Relaxed structures: F-43m DyNiSb(100) on Pm-3m BaSnO3(100)

4 cells of DyNiSb(100) on 5 of BaSnO3(100), with [01-1] along [012]; the film is strained by +3.6% and +3.6% in the plane and −1.4% along its normal. The learned potential PET-MAD placed the film on the substrate, for up to three pairs of terminations. DFT then relaxed up to 6 Å on each side of the interface, with the rest of the substrate held and the rest of the film rigid, and the same atoms of each slab alone.

The interface (25 Ba, 28 Dy, 28 Ni, 75 O, 28 Sb and 25 Sn atoms), relaxed in r2SCAN+rVV10:
209
Lattice="4.1233 8.2465 0 -8.2465 4.1233 0 0 0 56" pbc="T T F"
O -2.065 2.06 7.221
O -6.188 6.183 7.221
O -2.065 6.183 7.221
O 2.059 6.183 7.221
O -2.065 10.307 7.221
Ba -8.245 4.122 7.345
Ba -4.122 4.122 7.345
Ba 0.001 4.122 7.345
Ba -4.122 8.245 7.345
Ba 0.001 8.245 7.345
Sn -2.063 2.059 9.26
O 0 2.06 9.281
O -6.184 4.122 9.281
O -2.061 4.122 9.281
Sn -6.186 6.183 9.26
O -4.123 6.183 9.281
Sn -2.063 6.183 9.26
O 0 6.183 9.281
Sn 2.061 6.183 9.26
O -6.184 8.245 9.281
O -2.061 8.245 9.281
O 2.062 8.245 9.281
O -4.123 10.307 9.281
Sn -2.063 10.306 9.26
O 0 10.307 9.281
O -2.063 2.062 11.33
O -6.186 6.185 11.33
O -2.063 6.185 11.33
O 2.061 6.185 11.33
O -2.063 10.309 11.33
Ba -4.126 4.12 11.359
Ba -0.003 4.12 11.359
Ba -4.126 8.244 11.359
Ba -0.002 8.244 11.359
Ba 4.121 8.244 11.359
O -4.123 2.062 13.394
Sn -2.062 2.062 13.394
O 0 2.062 13.394
O -6.185 4.123 13.394
O -2.062 4.123 13.394
O 2.062 4.123 13.394
Sn -6.185 6.185 13.394
O -4.123 6.185 13.394
Sn -2.062 6.185 13.394
O 0 6.185 13.394
Sn 2.062 6.185 13.394
O -2.062 8.247 13.394
O 2.062 8.246 13.394
O -4.123 10.308 13.394
Sn -2.062 10.308 13.394
Ba 0 0 15.455
O -2.062 2.062 15.455
Ba -4.123 4.123 15.455
Ba 0 4.123 15.455
O -6.185 6.185 15.455
O -2.062 6.185 15.455
O 2.062 6.185 15.455
Ba -4.123 8.246 15.455
Ba 0 8.246 15.455
O -2.062 10.308 15.455
O -4.123 2.062 17.517
Sn -2.062 2.062 17.517
O 0 2.062 17.517
O -6.185 4.123 17.517
O -2.062 4.123 17.517
O 2.062 4.123 17.517
Sn -6.185 6.185 17.517
O -4.123 6.185 17.517
Sn -2.062 6.185 17.517
O 0 6.185 17.517
Sn 2.062 6.185 17.517
O -2.062 8.247 17.517
O 2.062 8.246 17.517
O -4.123 10.308 17.517
Sn -2.062 10.308 17.517
Ba 0 0 19.579
O -2.062 2.062 19.579
Ba -4.123 4.123 19.579
Ba 0 4.123 19.579
O -6.185 6.185 19.579
O -2.062 6.185 19.579
O 2.062 6.185 19.579
Ba -4.123 8.246 19.579
Ba 0 8.246 19.579
O -2.062 10.308 19.579
O -6.185 4.124 21.626
O -2.05 4.109 21.638
Sn -6.176 6.189 21.636
O -4.118 6.21 21.588
O 2.051 8.263 21.638
O -4.128 10.285 21.588
Sn -2.07 10.306 21.636
O 0.006 2.046 21.688
O -4.129 2.079 21.688
Sn -2.061 2.062 21.65
O 2.028 4.123 21.664
Sn -2.062 6.182 21.657
O 0 6.186 21.677
Sn 2.063 6.189 21.657
O -2.027 8.248 21.664
Ba -4.13 4.138 23.618
Ba -4.123 8.248 23.647
Ba -4.116 12.359 23.618
Ba 0.014 4.149 23.685
O -2.146 6.113 23.743
O -6.013 6.17 23.694
O 2.147 6.259 23.742
Ba -0.012 8.225 23.684
O -2.232 10.327 23.694
O -2.062 2.063 23.77
O -6.184 4.125 25.438
O -0.075 1.984 25.51
O -4.047 2.144 25.513
O -6.157 8.105 25.523
O -2.089 8.393 25.521
Sn -6.354 6.102 25.742
O 0.002 6.189 25.652
Sn -1.891 10.395 25.741
Sn -2.061 2.064 25.849
Sn 1.982 5.94 25.953
Sn -1.978 6.435 25.953
O -1.838 3.725 26.93
O 1.843 8.652 26.931
O -4.824 6.032 27.03
O -3.418 10.468 27.032
Ni -3.388 4.786 27.161
Ni 3.392 7.591 27.161
Dy -1.011 4.078 28.932
Dy 1.016 8.306 28.934
Sb 0.099 1.034 29.097
Sb -4.216 3.104 29.1
Dy -5.156 6.266 29.112
Dy -3.083 10.243 29.114
Sb 1.987 5.158 29.164
Sb -1.981 7.226 29.163
Ni -2.058 2.07 30.554
Ni -6.181 4.133 30.66
Ni 0.003 6.193 30.678
Ni -4.12 8.255 30.75
Dy -0.018 1.034 32.201
Dy -4.098 3.107 32.201
Sb -1.017 4.136 32.163
Dy 2.065 5.171 32.23
Sb -5.158 6.194 32.236
Dy -2.058 7.217 32.23
Sb 1.025 8.251 32.164
Sb -3.082 10.317 32.237
Ni 1.034 3.102 33.758
Ni -3.089 5.163 33.758
Ni 3.096 7.225 33.758
Ni -1.027 9.286 33.758
Sb 0.004 1.04 35.31
Sb -4.12 3.102 35.31
Dy -1.027 4.132 35.31
Sb 2.065 5.163 35.31
Dy -5.15 6.194 35.31
Sb -2.058 7.225 35.31
Dy 1.035 8.256 35.31
Dy -3.089 10.317 35.31
Ni -2.058 2.071 36.861
Ni -6.181 4.132 36.861
Ni 0.004 6.194 36.861
Ni -4.12 8.256 36.861
Dy 0.004 1.04 38.413
Dy -4.12 3.102 38.413
Sb -1.027 4.132 38.413
Dy 2.065 5.163 38.413
Sb -5.15 6.194 38.413
Dy -2.058 7.225 38.413
Sb 1.035 8.256 38.413
Sb -3.089 10.317 38.413
Ni 1.034 3.102 39.965
Ni -3.089 5.163 39.965
Ni 3.096 7.225 39.965
Ni -1.027 9.286 39.965
Sb 0.004 1.04 41.516
Sb -4.12 3.102 41.516
Dy -1.027 4.132 41.516
Sb 2.065 5.163 41.516
Dy -5.15 6.194 41.516
Sb -2.058 7.225 41.516
Dy 1.035 8.256 41.516
Dy -3.089 10.317 41.516
Ni -2.058 2.071 43.068
Ni -6.181 4.132 43.068
Ni 0.004 6.194 43.068
Ni -4.12 8.256 43.068
Dy 0.014 1.037 44.624
Dy -4.125 3.108 44.624
Sb -1.028 4.122 44.617
Dy 2.06 5.17 44.624
Sb -5.142 6.205 44.616
Dy -2.048 7.222 44.624
Sb 1.042 8.267 44.616
Sb -3.089 10.307 44.617
Ni 1.037 3.105 46.159
Ni -3.086 5.167 46.161
Ni 3.099 7.228 46.161
Ni -1.025 9.29 46.159
Dy -1.065 4.05 47.699
Dy -5.1 6.289 47.695
Dy 1.085 8.351 47.695
Dy -3.127 10.235 47.699
Sb 0.017 1.042 47.769
Sb -4.123 3.112 47.77
Sb 2.062 5.173 47.77
Sb -2.045 7.227 47.769
Ni -6.179 4.136 48.737
Ni 0.006 6.198 48.737

The strained slab of F-43m DyNiSb(100) alone (28 Dy, 28 Ni and 28 Sb atoms), relaxed in r2SCAN+rVV10:
84
Lattice="4.1233 8.2465 0 -8.2465 4.1233 0 0 0 34.56" pbc="T T F"
Ni -3.087 5.167 7.049
Ni 3.098 7.229 7.049
Sb 0.007 1.051 7.935
Sb -4.123 3.1 7.935
Sb 2.062 5.162 7.935
Sb -2.055 7.236 7.934
Dy -0.944 4.096 8.013
Dy -5.235 6.242 8.013
Dy 0.95 8.304 8.013
Dy -3.005 10.281 8.013
Ni -2.057 2.075 9.562
Ni -6.179 4.137 9.562
Ni 0.006 6.198 9.562
Ni -4.118 8.26 9.562
Dy 0 1.034 11.069
Dy -4.112 3.118 11.069
Sb -1.017 4.134 11.078
Dy 2.073 5.18 11.069
Sb -5.156 6.203 11.078
Dy -2.062 7.219 11.069
Sb 1.029 8.265 11.078
Sb -3.078 10.319 11.078
Ni 1.039 3.106 12.623
Ni -3.084 5.168 12.623
Ni 3.1 7.23 12.623
Ni -1.023 9.291 12.623
Sb 0.008 1.045 14.175
Sb -4.115 3.106 14.175
Dy -1.023 4.137 14.175
Sb 2.07 5.168 14.175
Dy -5.146 6.199 14.175
Sb -2.054 7.23 14.175
Dy 1.039 8.261 14.175
Dy -3.084 10.322 14.175
Ni -2.054 2.076 15.727
Ni -6.177 4.137 15.727
Ni 0.008 6.199 15.727
Ni -4.115 8.261 15.727
Dy 0.008 1.045 17.278
Dy -4.115 3.106 17.278
Sb -1.023 4.137 17.278
Dy 2.07 5.168 17.278
Sb -5.146 6.199 17.278
Dy -2.054 7.23 17.278
Sb 1.039 8.261 17.278
Sb -3.084 10.322 17.278
Ni 1.039 3.106 18.83
Ni -3.084 5.168 18.83
Ni 3.1 7.23 18.83
Ni -1.023 9.291 18.83
Sb 0.008 1.045 20.381
Sb -4.115 3.106 20.381
Dy -1.023 4.137 20.381
Sb 2.07 5.168 20.381
Dy -5.146 6.199 20.381
Sb -2.054 7.23 20.381
Dy 1.039 8.261 20.381
Dy -3.084 10.322 20.381
Ni -2.054 2.076 21.933
Ni -6.177 4.137 21.933
Ni 0.008 6.199 21.933
Ni -4.115 8.261 21.933
Dy 0.018 1.042 23.489
Dy -4.12 3.113 23.489
Sb -1.023 4.127 23.482
Dy 2.065 5.175 23.489
Sb -5.138 6.21 23.481
Dy -2.043 7.227 23.489
Sb 1.047 8.271 23.481
Sb -3.085 10.312 23.482
Ni 1.041 3.11 25.024
Ni -3.082 5.172 25.026
Ni 3.103 7.233 25.026
Ni -1.02 9.295 25.024
Sb 0.021 1.047 26.634
Sb -4.118 3.116 26.635
Dy -1.061 4.055 26.564
Sb 2.067 5.178 26.635
Dy -5.096 6.294 26.56
Sb -2.04 7.232 26.634
Dy 1.089 8.355 26.56
Dy -3.123 10.239 26.564
Ni -6.175 4.141 27.602
Ni 0.01 6.202 27.602
